Relaxed structures from a DFT study of HfCl4 adsorbed on bare β-Ga2O3(010)

They can include metastable forms and reference structures, such as a clean host or a free molecule. Learned potentials proposed many of the starting structures, and made any amorphous part.

A slab (Cl4Ga48HfO72), relaxed in r2SCAN+rVV10 with the first 40 atoms held:
125
Lattice="11.595 0 0 -2.9132 11.8541 0 0 0 29" pbc="T T F"
O 1.456 0.069 5.014
O 7.253 0.069 5.014
O 1.499 3.641 5.036
O 7.296 3.641 5.036
O 4.134 3.983 5
O 9.931 3.983 5
O -1.263 7.878 5.001
O 4.535 7.878 5.001
O 1.372 8.219 5.035
O 7.17 8.219 5.035
O 1.415 11.791 5.014
O 7.213 11.791 5.014
Ga 1.415 1.8 5.404
Ga 7.213 1.8 5.404
Ga -0.049 4.481 5.366
Ga 5.748 4.481 5.366
Ga 2.92 7.38 5.366
Ga 8.718 7.38 5.366
Ga 1.456 10.06 5.404
Ga 7.253 10.06 5.404
Ga 4.34 0.983 6.488
Ga 10.137 0.983 6.488
Ga 3.006 4.064 6.47
Ga 8.803 4.064 6.47
Ga -0.135 7.796 6.471
Ga 5.663 7.796 6.471
Ga -1.469 10.877 6.488
Ga 4.329 10.877 6.488
O 0.099 5.854 6.574
O 5.896 5.854 6.574
O 2.772 6.006 6.574
O 8.57 6.006 6.574
O 0.068 2.008 6.723
O 5.866 2.008 6.723
O 2.818 2.07 6.684
O 8.616 2.07 6.684
O 0.053 9.79 6.684
O 5.85 9.79 6.684
O 2.803 9.852 6.723
O 8.6 9.852 6.723
O 4.208 4.034 8.027
O 10.003 4.075 8.042
O -1.302 7.778 8.04
O 4.479 7.787 8.049
O 4.284 0.048 8.137
O 10.086 0.021 8.107
O 7.38 3.868 8.103
O 7.1 7.98 8.09
O -1.429 11.847 8.114
O 4.376 11.836 8.116
Ga 1.324 1.888 8.2
Ga 7.122 1.887 8.244
O 1.57 3.858 8.15
Ga 0.019 4.927 8.197
Ga 5.829 4.894 8.169
Ga 2.868 6.936 8.2
Ga 8.661 6.953 8.182
O 1.341 8.006 8.151
Ga 7.328 9.965 8.225
Ga 1.557 9.993 8.285
Ga 3.058 4.004 9.506
Ga 8.821 4.046 9.529
Ga 5.684 7.808 9.523
Ga -0.118 7.864 9.521
O 0.097 9.81 9.641
Ga -1.449 10.818 9.636
Ga 4.334 1.005 9.709
Ga 10.064 0.987 9.66
O 0.078 1.881 9.674
O 5.937 1.883 9.738
O 2.731 2.038 9.719
O 8.564 2.071 9.661
O 0.128 5.949 9.696
O 2.819 5.887 9.697
O 5.813 5.888 9.672
O 8.657 5.95 9.687
O 5.915 9.812 9.657
O 8.532 9.971 9.694
Ga 4.374 10.868 9.681
O 2.725 10.085 9.805
O 4.245 3.918 11.04
O 10.109 3.995 11.011
O -1.307 7.887 11.03
O 4.411 7.881 11
O 7.128 7.911 10.999
Ga 1.227 1.839 11.118
O 7.35 3.91 11.067
O 1.464 8.068 11.187
O 7.459 0.024 11.251
O 10.156 0.042 11.276
O 4.199 0.097 11.341
Ga 7.141 1.946 11.304
O 1.45 3.749 11.286
Ga 5.803 4.933 11.281
Ga 0.012 5.004 11.304
Ga 2.904 6.893 11.286
Ga 8.71 6.959 11.291
Ga 7.346 9.898 11.261
O -1.401 11.799 11.296
Ga 1.712 10.023 11.479
Ga 8.783 4.192 12.338
Ga 5.736 7.695 12.325
Ga 2.975 4.159 12.366
Ga 0.003 7.756 12.378
O 5.881 9.504 12.622
O 8.58 9.553 12.577
Ga -1.498 10.403 12.569
Ga 9.994 1.125 12.746
O 6 2.111 12.744
O 8.718 2.393 12.674
Ga 4.531 10.72 12.716
Ga 4.553 1.152 12.803
O 2.873 5.87 12.777
O 8.702 5.909 12.763
O 0.049 6.024 12.789
O 5.776 5.972 12.756
O 0.106 9.585 12.768
O 0.197 1.741 12.942
O 2.848 10.233 12.925
O 2.945 2.385 13.052
Hf 1.616 1.604 14.315
Cl 5.927 11.842 14.357
Cl 3.865 0.354 14.808
Cl -2.073 11.24 14.882
Cl 1.105 3.146 15.939

A slab (Cl4Ga48HfO72), relaxed in r2SCAN+rVV10 with the first 40 atoms held:
125
Lattice="11.595 0 0 -2.9132 11.8541 0 0 0 29" pbc="T T F"
O 1.456 0.069 5.014
O 7.253 0.069 5.014
O 1.499 3.641 5.036
O 7.296 3.641 5.036
O 4.134 3.983 5
O 9.931 3.983 5
O -1.263 7.878 5.001
O 4.535 7.878 5.001
O 1.372 8.219 5.035
O 7.17 8.219 5.035
O 1.415 11.791 5.014
O 7.213 11.791 5.014
Ga 1.415 1.8 5.404
Ga 7.213 1.8 5.404
Ga -0.049 4.481 5.366
Ga 5.748 4.481 5.366
Ga 2.92 7.38 5.366
Ga 8.718 7.38 5.366
Ga 1.456 10.06 5.404
Ga 7.253 10.06 5.404
Ga 4.34 0.983 6.488
Ga 10.137 0.983 6.488
Ga 3.006 4.064 6.47
Ga 8.803 4.064 6.47
Ga -0.135 7.796 6.471
Ga 5.663 7.796 6.471
Ga -1.469 10.877 6.488
Ga 4.329 10.877 6.488
O 0.099 5.854 6.574
O 5.896 5.854 6.574
O 2.772 6.006 6.574
O 8.57 6.006 6.574
O 0.068 2.008 6.723
O 5.866 2.008 6.723
O 2.818 2.07 6.684
O 8.616 2.07 6.684
O 0.053 9.79 6.684
O 5.85 9.79 6.684
O 2.803 9.852 6.723
O 8.6 9.852 6.723
O 10.079 0.033 8.103
O 7.369 3.902 8.106
O 4.156 4.1 8.067
O 9.993 4.109 8.062
O -1.327 7.761 8.061
O 4.475 7.774 8.066
O 1.297 7.966 8.145
O 7.073 7.968 8.119
O 1.41 11.828 8.054
O 4.375 11.814 8.137
O -1.405 11.851 8.089
Ga 7.148 1.888 8.216
O 1.508 3.902 8.171
Ga 5.792 4.904 8.192
Ga 0 4.99 8.227
Ga 2.845 6.936 8.183
Ga 8.635 6.948 8.19
Ga 7.306 9.973 8.178
Ga 1.309 1.912 8.282
Ga 1.567 9.924 8.263
Ga 4.301 1.097 9.493
O 2.771 2.091 9.544
Ga 8.805 4.076 9.529
Ga 5.664 7.799 9.55
Ga 10.096 1.053 9.634
O 8.556 2.109 9.636
Ga 2.96 3.991 9.578
Ga -0.266 7.844 9.627
O 8.56 9.92 9.588
Ga -1.417 10.844 9.592
O 5.907 1.957 9.661
O 2.8 5.914 9.7
O 5.803 5.885 9.738
O 8.613 5.98 9.73
O 0.107 9.725 9.673
O 5.921 9.785 9.686
Ga 4.335 10.805 9.69
O 0.174 1.766 9.825
O 0.04 5.98 9.779
O 2.748 9.899 9.782
O 1.135 11.833 10.902
O 10.022 4.013 11.05
O 4.17 3.883 11.111
O 7.228 3.871 11.125
O 4.489 7.901 11.073
O -1.511 8.112 11.115
Ga 7.41 10.008 11.071
O 7.308 0.016 11.186
O 9.936 0.007 11.151
Ga 7.075 1.951 11.195
Ga 2.951 6.92 11.224
O 7.091 7.965 11.184
O 1.446 3.765 11.309
Ga 5.69 4.875 11.308
Ga 1.492 10.011 11.31
O -1.52 11.485 11.305
Ga 0.004 4.941 11.37
Ga 8.71 6.913 11.367
O 1.52 8.072 11.388
Ga 1.123 1.583 11.543
Ga -1.656 9.816 12.251
Ga 8.703 4.096 12.373
Ga 5.782 7.667 12.446
Ga 4.211 0.8 12.526
Ga 2.908 3.821 12.506
O 2.743 1.869 12.571
O 8.514 2.27 12.648
Ga 9.902 1.06 12.681
O 5.893 1.566 12.739
O 2.856 5.821 12.698
O 8.215 9.802 12.706
O 8.464 5.82 12.779
O -0.164 6.034 12.782
O -0.089 1.736 12.906
O 5.561 5.849 12.862
Ga 0.475 7.683 12.936
O -0.015 9.476 12.887
Ga 3.797 11.701 12.925
O 2.181 10.875 12.98
O 4.85 8.138 13.899
Cl 5.667 11.416 14.095
Hf 4.025 6.435 14.314
Cl 3.719 3.815 14.609
Cl 1.803 7.682 14.83
Cl 4.583 6.281 16.6
